Relaxed structures: amorphous Hf53Si27Mg20 oxide

A learned potential made each cell by melting and quenching, and DFT then relaxed it at 0 K.

A cell of the glass, with its volume free (Hf19Mg7O65Si10), relaxed in r2SCAN+rVV10:
101
Lattice="10.6795 0 0 0 10.6795 0 0 0 10.6795" pbc="T T T"
O 6.267 0.202 0.019
Si 2.581 2.957 0.175
O 4.475 6.15 0.206
O 0.63 9.466 0.183
O 7.911 2.339 0.265
Hf 2.536 10.418 0.259
O 1.432 4.08 0.411
O 0.921 6.813 0.481
Si 10.565 3.61 0.57
O 5.701 3.08 0.999
O 6.264 8.17 1.139
O 9.796 4.855 1.224
Si 0.895 8.249 1.213
Si 7.138 6.776 1.325
O 10.55 2.291 1.475
Mg 4.705 4.713 1.453
Hf 4.172 7.559 1.545
O 8.316 10.289 1.483
O 4.155 0.25 1.565
Si 7.159 2.624 1.694
O 2.992 2.802 1.764
O 2.389 8.619 1.783
Hf 6.07 10.137 1.976
O 1.724 0.376 2.21
O 8.449 7.132 2.229
O 6.242 5.861 2.332
O 10.599 8.108 2.482
O 6.567 1.381 2.555
Mg 4.615 2.025 2.607
O 7.82 3.728 2.62
O 3.599 5.965 2.672
Hf 9.99 5.836 2.886
Hf 1.255 2.215 2.962
O 4.626 8.934 3.054
Hf 9.071 9.325 3.051
O 5.103 3.768 3.492
Hf 3 10.105 3.463
O 1.113 6.215 3.664
O 7.095 9.66 3.658
O 10.577 3.706 3.763
O 10.005 0.094 4.03
Hf 6.81 4.721 4.08
O 4.09 0.974 4.174
O 2.533 3.235 4.205
Hf 3.626 4.903 4.326
O 1.835 8.812 4.494
O 8.85 5.569 4.64
O 1.566 0.972 4.766
Si 1.573 7.276 4.817
O 8.711 8.49 4.935
O 7.616 3.264 5.284
Si 7.281 9.304 5.262
Si 0.138 0.414 5.395
O 5.42 5.418 5.426
O 3.01 6.662 5.384
Hf 9.629 3.746 5.477
Hf 3.346 1.994 5.762
O 6.186 8.373 5.875
O 7.449 0.084 5.982
O 10.139 1.778 6.062
O 0.617 6.837 6.078
Mg 9.242 7.015 6.138
Mg 4.839 7.159 6.227
O 3.194 4.099 6.387
O 5.218 2.432 6.642
O 0.299 10.105 6.628
O 3.527 0.139 6.674
Hf 7.132 1.85 6.753
O 0.372 4.172 6.853
Hf 2.018 5.578 7.141
Mg 4.989 4.432 7.32
O 9.172 8.308 7.543
O 2.027 1.893 7.599
O 8.738 3.119 7.583
O 7.913 5.885 7.608
O 3.967 6.197 7.738
Si 2.879 0.533 8.083
Hf 0.041 2.388 8.076
Hf 10.601 9.414 8.491
O 7.041 1.106 8.629
O 1.004 7.713 8.678
O 6.044 8.157 8.714
O 6.351 3.789 8.781
O 1.947 10.163 8.845
Hf 7.913 7.579 8.9
O 9.93 0.746 8.95
Hf 8.267 4.551 9.025
O 1.545 5.291 9
O 4.14 0.724 9.168
Mg 4.423 7.161 9.311
O 9.69 6.134 9.397
Mg 5.32 9.798 9.382
Si 0.586 6.448 9.589
O 10.024 3.452 9.701
Hf 5.599 2.203 9.804
O 8.81 9.163 9.799
O 3.857 3.317 9.942
Hf 8.313 0.384 10.26
O 1.884 1.599 10.328
O 3.883 8.825 10.416
O 7.427 6.145 10.513

A cell of the glass, with its volume free (Hf19Mg7O63Si9), relaxed in r2SCAN+rVV10:
98
Lattice="10.6981 0 0 0 10.6981 0 0 0 10.6981" pbc="T T T"
O 0.111 2.06 0.096
O 2.644 9 0.098
Hf 2.732 0.418 0.53
O 9.972 4.625 0.488
O 7.546 6.754 0.524
O 4.69 7.364 0.532
Mg 7.675 8.724 0.484
O 9.444 9.373 0.61
O 7.324 3.689 0.669
Hf 9.473 0.632 1.023
O 7.388 0.796 0.994
O 4.706 0.011 1.081
Si 0.02 3.308 1.071
Hf 0.675 6.013 1.344
O 0.858 10.531 1.292
O 1.411 3.953 1.52
Hf 3.52 3.718 1.754
Hf 3.089 7.924 1.76
O 0.839 7.96 1.761
O 2.595 6.039 1.869
O 5.409 4.879 1.999
Hf 5.991 6.849 1.95
O 5.41 2.403 2.128
Si 6.497 3.623 2.059
O 6.636 9.009 2.16
O 2.746 1.504 2.346
O 9.828 2.685 2.261
Hf 6.078 0.28 2.55
O 9.829 5.893 2.818
O 9.377 0.062 2.888
Mg 0.28 9.407 2.933
O 4.579 7.596 3.178
O 7.484 3.726 3.313
O 2.535 9.153 3.385
O 7.382 6.804 3.48
O 3.253 4.148 3.637
Hf 9.41 3.921 3.844
Si 8.953 6.759 3.901
O 4.669 0.036 4.016
Hf 2.587 0.493 4.066
O 9.329 8.321 4.116
Mg 7.164 8.686 4.089
O 0.635 4.156 4.326
O 7.28 10.651 4.363
O 0.644 10.649 4.501
Si 2.129 3.778 4.706
Hf 9.363 0.114 4.864
Hf 3.837 8.434 4.881
O 2.328 2.191 5.047
O 9.355 2.245 4.985
O 8.928 5.642 5.13
O 5.758 8.312 5.521
Mg 5.871 0.475 5.706
O 3.083 6.855 5.685
O 3.29 10.07 6.018
O 2.541 4.344 6.196
O 5.237 2.192 6.296
Si 8.883 2.481 6.563
O 9.7 9.523 6.562
O 8.307 0.982 6.73
Mg 3.308 2.422 6.731
O 7.847 3.724 6.659
Si 3.403 5.661 6.743
O 4.957 5.226 6.833
O 10.296 6.843 7.041
Hf 8.402 5.812 7.194
Si 6.018 8.427 7.165
O 6.468 10.009 7.217
O 10.194 2.774 7.403
O 7.406 7.572 7.414
Si 10.532 8.377 7.435
O 2.027 1.216 7.557
Hf 5.882 3.512 7.633
O 1.382 8.669 7.769
O 4.683 8.145 8.034
Hf 2.791 10.105 7.998
O 2.738 5.982 8.191
Hf 8.379 10.163 8.187
O 3.977 3.265 8.368
Mg 0.76 5.633 8.57
O 6.934 5.111 8.656
O 9.468 5.238 8.742
Hf 0.517 1.791 8.782
O 9.769 8.709 8.869
O 6.454 2.103 8.993
O 1.453 3.683 9.125
O 4.069 0.2 9.315
O 9.413 0.755 9.258
Mg 4.089 6.731 9.449
O 1.344 10.675 9.532
Si 3.025 3.627 9.594
O 7.047 9.743 9.672
Hf 5.893 0.6 10.085
O 0.725 6.817 10.207
Hf 8.114 5.112 10.268
O 3.649 4.786 10.53
Hf 0.552 8.895 10.487
O 3.103 2.382 10.689

A cell of the glass, with its volume free (Hf19Mg7O65Si10), relaxed in r2SCAN+rVV10:
101
Lattice="10.7077 0 0 0 10.7077 0 0 0 10.7077" pbc="T T T"
O 7.721 10.025 -0.001
O 10.662 7.26 0.066
O 6.096 6.821 0.284
Hf 6.366 0.755 0.413
Hf 5.897 4.809 0.549
O 4.441 1.451 0.58
O 4.032 4.187 0.601
O 6.849 2.866 0.684
O 2.091 8.538 0.826
Si 1.598 10.09 0.827
O 10.701 10.11 0.857
O 5.588 9.348 0.998
O 0.608 4.704 1.188
Hf 9.578 5.923 1.17
O 1.689 2.504 1.301
O 9.493 2.848 1.279
O 7.784 5.035 1.74
O 8.567 7.76 1.785
Si 0.322 3.197 1.857
Hf 3.652 2.682 1.993
Hf 6.454 7.895 2.04
O 2.319 0.045 2.124
O 7.433 1.037 2.324
Hf 7.592 3.198 2.557
O 5.587 3.747 2.676
O 10.625 6.464 2.827
O 5.502 6.502 3.007
Mg 1.471 5.324 3.16
O 2.957 3.967 3.341
O 9.494 10.156 3.385
Si 3.096 0.093 3.531
O 4.147 1.338 3.527
O 0.271 3.441 3.45
O 6.965 9.385 3.537
Si 7.974 10.688 3.471
Hf 9.687 7.996 3.731
O 2.928 6.33 4.038
O 3.794 9.435 4.028
Hf 4.548 5.03 4.068
O 0.936 8.607 4.074
O 8.04 3.483 4.456
O 2.1 0.667 4.737
O 8.757 6.527 4.703
O 7.819 0.883 4.82
Mg 5.624 9.462 5.064
Hf 2.705 7.95 5.159
Hf 0.44 10.184 5.334
Mg 0.496 3.409 5.414
Si 8.117 2.31 5.532
O 4.77 3.409 5.54
O 9.545 9.02 5.667
O 5.538 5.704 5.754
O 5.358 0.41 6.017
Hf 3.781 1.631 6.023
O 10.494 5.076 6.05
O 4.579 8.1 6.047
O 9.674 2.255 6.094
Si 9.034 5.804 6.119
O 7.108 7.959 6.078
O 1.609 9.105 6.434
O 2.159 3.12 6.541
Si 5.81 7.141 6.498
O 2.455 6.66 6.699
O 7.135 2.523 6.787
O 7.806 5.039 6.908
O 0.4 0.524 7.142
Hf 5.816 4.14 7.21
O 8.501 0.343 7.38
O 9.409 6.891 7.356
Si 9.788 1.33 7.528
Mg 0.624 6.39 7.464
Hf 8.562 8.834 7.456
O 3.015 0.481 7.56
Hf 6.428 0.734 7.782
O 4.863 2.236 7.891
Si 2.464 3.857 7.954
O 3.931 4.668 8.003
O 6.683 9.45 7.956
O 5.7 6.634 8.058
Mg 1.43 9.843 8.26
O 1.471 4.994 8.528
Hf 3.383 6.684 8.47
Mg 7.937 5.966 8.743
O 9.804 2.325 8.779
O 10.068 9.403 8.779
O 1.557 7.832 8.863
O 2.502 2.859 9.247
O 4.125 8.344 9.165
Hf 3.567 1.139 9.333
O 5.313 0.026 9.439
O 7.293 1.581 9.45
O 6.682 4.385 9.354
O 7.996 7.816 9.368
Hf 5.971 8.625 9.709
Hf 8.47 3.143 10.029
O 9.144 5.037 10.047
O 2.076 10.695 10.093
O 2.626 6.249 10.46
Si 1.563 7.465 10.458
Mg 2.096 4.351 10.554
Hf 9.361 9.003 10.562

A cell of the glass, with its volume free (Hf19Mg7O65Si10), relaxed in r2SCAN+rVV10:
101
Lattice="10.7672 0 0 0 10.7672 0 0 0 10.7672" pbc="T T T"
Si 7.942 3.985 0.214
O 6.777 5.102 0.152
O 5.253 7.918 0.224
O 7.173 2.496 0.26
Hf 4.843 5.206 0.361
Hf 9.272 9.017 0.654
Hf 3.205 2.374 1.042
Mg 0.356 3.537 1.038
O 2.426 4.335 1.132
O 9.188 4.184 1.217
O 1.175 9.666 1.205
Mg 8.15 1.14 1.519
O 1.716 6.637 1.7
O 4.698 3.611 1.787
O 5.333 10.074 1.764
O 1.304 1.938 2.013
O 7.67 8.281 2.03
Hf 5.593 8.052 2.22
O 9.339 10.386 2.206
O 5.261 6.049 2.264
Si 1.98 5.229 2.421
O 10.109 7.875 2.425
O 3.901 1.275 2.548
Hf 1.563 8.271 2.742
O 0.513 4.627 2.832
Hf 0.186 0.607 2.939
O 6.685 1.231 2.927
O 3.568 8.222 2.938
Si 5.216 0.466 2.956
O 9.397 2.069 2.968
Mg 8.926 4.986 2.959
O 7.162 4.036 3.106
Si 8.708 7.962 3.266
Hf 5.305 4.377 3.541
O 3.122 5.255 3.617
O 8.288 6.552 3.955
O 1.058 9.835 3.975
Hf 7.819 2.395 4.236
Mg 0.144 3.312 4.175
O 5.744 8.006 4.282
O 5.057 10.676 4.464
O 8.431 8.901 4.552
O 9.203 4.07 4.726
Hf 3.88 7.009 4.689
O 1.698 7.393 4.681
O 0.525 1.478 4.757
O 5.442 5.72 5.103
O 3.736 2.23 5.221
O 6.084 3.035 5.292
O 8.357 1.107 5.618
O 1.316 3.881 5.653
Hf 7.052 7.271 5.67
Hf 1.575 9.142 5.875
Hf 1.959 1.991 6.014
O 3.685 8.565 6.066
Si 9.054 4.859 6.16
Hf 8.63 10.046 6.177
Si 4.87 2.635 6.318
Hf 4.694 10.297 6.34
O 2.605 0.031 6.384
O 7.576 5.433 6.405
O 10.151 6.006 6.42
Hf 1.392 5.655 6.597
O 3.374 6.176 6.557
O 10.535 9.53 6.555
O 6.602 9.591 6.556
O 9.126 3.538 7.117
O 4.247 3.805 7.201
Mg 5.669 5.168 7.225
O 8.341 7.962 7.181
O 5.178 1.36 7.358
O 5.817 7.151 7.528
O 1.524 7.791 7.512
O 2.045 2.172 8.001
Mg 10.241 8.065 7.972
Hf 3.575 7.448 8.16
Si 8.115 3.326 8.326
O 6.534 3.656 8.316
O 8.634 10.127 8.252
O 1.483 5.071 8.357
O 4.668 9.235 8.414
Hf 6.896 8.725 8.532
O 7.87 1.719 8.641
O 10.37 1.415 8.694
Mg 3.022 4.023 8.771
Si 9.01 0.648 9.112
Si 1.149 1.559 9.192
O 4.029 5.91 9.376
Hf 5.768 1.896 9.48
O 1.55 0.04 9.585
O 8.806 4.031 9.585
O 6.272 10.603 9.671
O 10.75 8.65 9.931
O 2.776 8.634 10.035
O 4.391 3.372 10.103
O 8.031 8.273 10.096
O 1.424 2.589 10.381
Si 1.381 9.395 10.35
O 4.115 0.975 10.527
Hf 4.59 9.764 10.457
O 9.012 0.235 10.664

A cell of the glass, with its volume free (Hf19Mg8O64Si9), relaxed in r2SCAN+rVV10:
100
Lattice="10.6894 0 0 0 10.6894 0 0 0 10.6894" pbc="T T T"
O 6.174 3.629 0.07
Hf 10.013 8.723 0.376
Mg 6.257 9.015 0.36
Si 6.942 4.986 0.465
Hf 10.115 3.342 0.587
O 8.334 9.926 0.738
O 4.025 2.201 0.796
O 1.326 2.62 0.803
O 0.645 5.261 0.804
Mg 4.111 6.065 0.762
O 8.432 2.067 0.88
O 4.32 9.309 1.143
O 8.339 4.671 1.237
Hf 5.941 2.097 1.399
O 2.428 7.199 1.396
O 5.925 5.807 1.52
Si 0.982 6.398 1.914
O 10.474 7.487 1.851
O 7.008 8.365 2.153
Mg 2.745 1.873 2.309
O 10.246 10.007 2.399
O 2.273 10.626 2.372
O 6.679 0.386 2.625
O 9.825 3.475 2.639
O 6.829 3.193 2.769
Hf 3.494 8.868 2.894
Si 8.262 3.925 2.952
Hf 8.262 9.845 2.996
O 4.608 1.665 3.126
Si 0.974 10.129 3.217
Hf 6.44 6.815 3.263
O 1.054 5.776 3.402
O 7.905 5.432 3.567
O 4.376 7.172 3.6
O 1.603 8.662 3.657
Si 5.524 0.573 3.815
O 2.069 2.956 3.765
Mg 0.364 3.976 3.98
O 4.841 9.793 4.059
O 0.811 0.404 4.501
O 8.674 0.419 4.54
O 7.65 8.257 4.621
O 8.509 3.304 4.695
Mg 0.695 7.16 4.723
O 5.997 5.979 5.086
O 10.119 8.717 5.108
O 6.143 0.808 5.283
Si 2.438 3.294 5.284
O 3.491 4.532 5.37
O 9.384 6.28 5.439
Si 8.885 7.79 5.613
Hf 7.638 4.929 5.693
Hf 4.115 6.381 5.677
O 0.95 3.663 5.898
O 2.258 7.211 5.906
Hf 10.224 10.661 5.893
Hf 7.781 1.835 6.04
Mg 5.326 9.775 6.14
O 3.304 10.085 6.231
O 3.239 2.271 6.258
O 6.438 3.35 6.27
O 9.804 1.731 6.759
O 4.766 8.002 6.917
O 8.122 10.318 6.896
Mg 4.66 3.666 6.965
O 8.78 4.213 7.277
O 7.268 6.265 7.295
O 8.975 7.999 7.293
Hf 2.384 8.639 7.28
O 0.823 9.924 7.356
Hf 3.4 0.811 7.619
O 4.578 5.53 7.558
Hf 10.573 3.445 7.709
O 0.155 5.708 7.733
O 5.381 0.248 7.801
Si 8.291 9.26 8.1
O 7.406 1.799 8.367
Hf 5.713 6.911 8.428
Hf 8.958 5.982 8.47
O 4.606 2.428 8.663
O 1.623 3.89 8.661
Si 5.894 1.402 8.815
O 3.276 9.757 8.837
O 2.079 1.398 8.945
O 2.186 7.401 8.982
O 7.016 8.716 8.952
Mg 0.587 0.198 9.138
O 9.389 9.903 9.153
O 10.115 1.852 9.548
Hf 1.19 5.694 9.495
O 9.866 4.433 9.588
O 7.188 5.914 9.825
O 10.001 7.179 9.813
Hf 8.404 0.911 10.055
Hf 2.785 2.953 10.135
O 4.741 7.47 10.143
O 6.213 0.783 10.326
O 3.042 4.937 10.375
Hf 2.956 8.685 10.414
O 1.06 9.526 10.575

A cell of the glass, with its volume free (Hf19Mg7O65Si10), relaxed in r2SCAN+rVV10:
101
Lattice="10.699 0 0 0 10.699 0 0 0 10.699" pbc="T T T"
O 0.542 0.552 0.147
O 5.539 1.604 0.082
O 8.469 0.494 0.174
Si 9.895 10.288 0.394
Hf 8.551 2.696 0.557
O 7.506 4.282 0.742
O 3.88 5.949 0.735
O 9.902 8.591 0.679
O 6.421 6.805 0.804
Mg 5.667 4.84 0.93
O 2.83 10.638 0.986
Hf 6.604 0.131 1.056
Hf 3.946 1.993 1.406
O 10.283 3.032 1.402
O 1.967 8.099 1.357
O 4.632 8.78 1.423
Hf 0.311 6.884 1.586
O 2.016 2.535 1.681
Si 3.064 9.195 1.737
O 1.528 5.3 2.031
Mg 1.119 0.683 2.083
O 10.038 10.467 2.148
O 7.517 1.785 2.172
O 4.488 3.764 2.151
O 9.794 5.575 2.509
O 7.361 9.632 2.457
O 4.996 0.599 2.605
Hf 6.289 7.78 2.617
Hf 3.338 5.294 3.004
Hf 0.42 3.839 3.078
O 4.785 6.663 3.148
O 2.975 9.725 3.289
O 8.12 7.541 3.531
O 0.047 8.033 3.466
O 0.717 1.783 3.577
Hf 9.093 9.374 3.649
Si 4.427 10.34 3.865
O 9.167 3.663 4.029
Hf 7.74 2.222 4.067
O 2.405 6.968 4.067
O 5.312 9.009 4.132
O 2.15 4.044 4.209
O 6.825 5.406 4.193
Hf 8.793 5.726 4.27
Si 0.941 7.254 4.642
O 9.28 0.953 4.683
O 5.934 3.09 4.667
O 0.146 5.827 4.903
Mg 4.119 7.477 4.948
Si 0.206 1.231 4.986
O 3.962 0.545 5.106
O 4.249 5.177 5.076
O 6.782 0.792 5.185
Si 5.769 4.64 5.153
O 9.079 9.217 5.626
O 0.864 10.577 5.567
Mg 5.089 1.848 5.938
O 0.665 2.466 5.943
O 0.82 7.992 6.072
Hf 2.237 4.129 6.252
O 8.741 5.567 6.36
Mg 2.804 10.412 6.445
O 3.567 8.539 6.481
O 6.28 4.673 6.695
O 8.369 2.955 6.836
O 2.246 6.01 6.804
Hf 7.691 0.712 6.911
Mg 10.625 6.058 6.998
O 3.743 3.064 7.067
Hf 10.4 9.494 7.127
Si 7.811 4.515 7.244
O 9.652 0.687 7.384
O 0.574 4.324 7.509
O 6.165 1.696 7.739
Hf 10.32 2.613 7.749
Hf 2.426 7.747 7.803
O 7.429 9.683 7.824
O 1.579 9.727 7.903
O 3.708 0.572 8.149
O 0.036 7.573 8.334
O 1.187 1.753 8.686
O 5.823 7.605 8.654
Hf 4.578 2.282 8.795
O 7.948 4.778 8.779
Si 6.999 8.656 8.96
O 3.474 6.43 9.073
O 8.257 7.687 9.398
O 9.974 9.613 9.377
Hf 2.326 0.058 9.503
O 3.23 8.876 9.609
O 9.786 2.893 9.682
Si 9.864 7.932 9.741
O 4.612 4.117 9.852
O 1.922 4.484 10.083
Si 3.364 5.156 10.068
O 3.061 1.95 10.23
Mg 8.064 5.861 10.35
Hf 4.714 7.68 10.308
O 6.369 9.41 10.291
Hf 1.05 2.76 10.511
O 10.119 6.423 10.519
